Relaxed point defects in LiHf3N4 (Pm-3m)

Each is one defect in a periodic cell, named by the atoms that it adds and removes. Nearby atoms may have rearranged, and its site needn't be the most stable one. Unless it was free, the lattice is the bulk crystal's, which may come from another functional.

One interstitial H atom (HHf12Li4N16), relaxed in r2SCAN with the lattice free:
33
Lattice="4.4789 4.4507 4.4717 -4.4717 4.4506 -4.4789 -4.4715 4.4434 4.4714" pbc="T T T"
N -4.472 4.492 -2.225
Hf -2.267 4.485 -2.234
H -4.368 5.79 -0.133
N -2.276 4.492 -0.029
N -4.47 6.79 -0.032
Hf -2.126 6.753 -0.029
Hf 0 2.302 2.104
N -2.228 2.255 2.217
N -4.473 4.482 2.17
Hf -2.265 4.481 2.176
N 0.004 4.475 2.195
N -6.7 6.703 2.198
N -2.24 6.706 2.199
Hf 0.006 6.672 2.24
N -4.468 8.917 2.213
Hf -2.198 8.931 2.235
Hf -4.471 6.739 2.298
Li -4.47 4.478 4.443
N -2.243 4.466 4.446
Li 0.009 4.482 4.441
N 2.254 4.475 4.446
N 0.003 6.646 4.446
N -4.47 6.704 4.442
Hf -2.202 6.664 4.443
Hf 2.209 6.672 4.443
Li -4.465 8.929 4.44
N -2.192 8.933 4.443
N -4.464 11.154 4.44
Hf -2.32 11.189 4.441
Li -0.029 8.59 4.478
N -2.24 6.701 6.689
Hf 0.007 6.664 6.651
Hf -2.201 8.927 6.65
